Relaxed surfaces of Hf3N2 (R-3m)

Miller indices refer to the conventional cell with roughly a = 3.2 Å, c = 23.3 Å. A slab's termination, or an adsorbate's site, needn't be the most stable one. Unless it was free, the lattice is the bulk crystal's, which may come from another functional.

A (11-20) slab with Hf9 beyond the crystal's formula (Hf42N22), relaxed in r2SCAN:
64
Lattice="5.5583 0 0 -1.8528 15.5451 0 0 0 26.2318" pbc="T T F"
Hf 1.91 2.669 7.676
Hf -0.16 5.111 7.668
Hf 1.825 7.637 7.685
Hf 2.703 0.005 9.125
N 0.991 1.361 9.106
Hf 4.628 2.568 9.114
N 0.922 6.416 9.138
Hf -0.915 7.768 9.122
N 2.76 8.961 9.078
Hf 1.019 10.328 9.137
Hf 2.805 5.125 9.208
Hf -1.092 12.949 9.188
Hf 3.728 10.398 10.611
Hf 0.025 0.044 10.668
N 3.681 1.25 10.704
Hf 1.88 2.638 10.749
Hf -0.01 5.151 10.736
Hf 1.854 7.726 10.731
N 0.025 9.063 10.693
Hf 1.858 12.899 10.728
N -0.006 14.249 10.686
N 3.712 6.487 10.783
N 0.924 1.266 12.3
Hf 4.645 2.61 12.31
Hf -0.927 7.787 12.296
N 2.788 9.039 12.302
Hf 0.944 10.414 12.282
Hf -0.952 12.972 12.288
N 2.764 14.264 12.334
Hf 0.942 15.523 12.277
Hf 2.781 5.123 12.379
N 0.919 6.48 12.352
N 3.72 1.281 13.898
Hf 1.878 2.574 13.944
Hf -0.018 5.131 13.949
N 3.697 6.506 13.93
Hf 1.853 7.758 13.935
N 0.008 9.065 13.88
Hf 3.704 10.423 13.853
Hf 1.84 12.935 13.922
N 0.003 14.279 13.932
Hf 5.542 0.023 13.955
N 2.772 9.058 15.448
N 0.932 1.296 15.546
Hf 4.626 2.646 15.503
N 0.901 6.482 15.539
Hf -0.928 7.82 15.501
Hf 0.936 10.394 15.495
Hf -0.954 12.907 15.483
N 2.804 14.295 15.528
Hf 2.757 5.147 15.62
Hf 0.901 15.501 15.564
Hf 2.018 2.596 17.043
Hf 3.68 10.42 17.024
Hf -0.092 5.218 17.095
Hf 1.841 7.777 17.11
N 0.005 9.129 17.094
Hf 1.857 12.978 17.118
N -0.065 14.184 17.125
Hf -1.777 15.54 17.107
N 3.724 6.585 17.154
Hf -0.899 7.908 18.547
Hf 1.086 10.434 18.564
Hf -0.984 12.876 18.556

A (11-20) slab with Hf6 beyond the crystal's formula (Hf24N12), relaxed in r2SCAN:
36
Lattice="5.5583 0 0 1.8528 7.7726 0 0 0 26.2318" pbc="T T F"
Hf 0 0 7.612
Hf 2.013 2.612 7.599
Hf 5.398 5.161 7.599
N 0.956 1.328 9.043
N 6.455 6.444 9.043
Hf 2.779 0 9.119
Hf 4.635 2.621 9.145
Hf 2.776 5.152 9.145
Hf 0 0 10.659
Hf 1.859 2.598 10.695
Hf 5.552 5.175 10.695
N 3.703 1.28 10.757
N 3.708 6.492 10.757
Hf 2.779 0 12.31
N 0.931 1.27 12.322
Hf 4.647 2.637 12.308
Hf 2.765 5.136 12.308
N 6.48 6.502 12.322
Hf 0 0 13.922
N 3.71 1.27 13.909
Hf 1.867 2.637 13.924
Hf 5.544 5.136 13.924
N 3.701 6.502 13.909
N 0.924 1.28 15.475
Hf 4.638 2.598 15.537
Hf 2.773 5.175 15.537
N 6.488 6.492 15.475
Hf 2.779 0 15.573
Hf 0 0 17.112
Hf 1.856 2.621 17.087
Hf 5.555 5.152 17.087
N 3.735 1.328 17.189
N 3.676 6.444 17.189
Hf 2.779 0 18.62
Hf 4.793 2.612 18.633
Hf 2.618 5.161 18.633

A (11-20) slab with Hf2N4 beyond the crystal's formula (Hf38N28), relaxed in r2SCAN:
66
Lattice="8.6107 0 0 -3.8267 10.0346 0 0 0 26.2318" pbc="T T F"
N 0.567 4.039 7.721
Hf 2.398 5.01 7.735
N 4.222 5.988 7.72
Hf 6.029 0.424 9.15
Hf 1.038 2.528 9.064
N 3.132 3.703 9.141
Hf 5.062 4.754 9.123
Hf -0.269 5.285 9.113
N 1.663 6.327 9.134
Hf 3.747 7.501 9.057
Hf -1.249 9.603 9.135
N 7.816 1.432 9.281
N -3.042 8.606 9.271
N 1.955 1.081 10.646
Hf 3.933 2.176 10.603
Hf 0.86 7.863 10.587
N 0.419 3.878 10.662
N 4.364 6.154 10.665
N 2.83 8.962 10.652
Hf 4.783 10.033 10.718
Hf 6.989 2.827 10.771
Hf 2.401 5.017 10.807
Hf -2.209 7.2 10.754
N 7.84 1.4 12.339
Hf 1.201 2.486 12.287
N 3.162 3.595 12.297
Hf -0.349 5.325 12.333
N 1.63 6.434 12.291
Hf 3.585 7.55 12.271
N -3.064 8.641 12.333
Hf -1.072 9.727 12.297
Hf 5.843 0.299 12.353
Hf 5.151 4.716 12.386
Hf 0.829 7.827 13.846
Hf -0.005 0.023 13.944
N 1.967 1.108 13.893
Hf 3.964 2.21 13.879
Hf 7.052 2.816 13.935
N 0.433 3.902 13.898
N 4.35 6.109 13.941
Hf -2.281 7.218 13.899
N 2.818 8.948 13.935
Hf 2.394 4.994 13.96
Hf 3.579 7.527 15.425
Hf 1.197 2.511 15.514
Hf -0.422 5.343 15.478
Hf -1.009 9.716 15.461
Hf 5.873 0.333 15.628
N 7.851 1.428 15.586
N 3.15 3.581 15.579
Hf 5.12 4.68 15.645
N 1.616 6.39 15.567
N -3.05 8.665 15.57
N 1.991 1.077 16.95
N 0.411 3.938 16.961
Hf 3.778 2.084 17.082
Hf 7.229 2.94 17.097
N 4.317 6.216 17.098
Hf -2.362 7.259 17.119
Hf 0.918 7.789 17.108
N 2.848 8.841 17.091
Hf 2.233 5.042 17.175
Hf -3.668 10.015 17.168
N 1.757 6.555 18.511
Hf 3.582 7.534 18.497
N -3.197 8.504 18.511
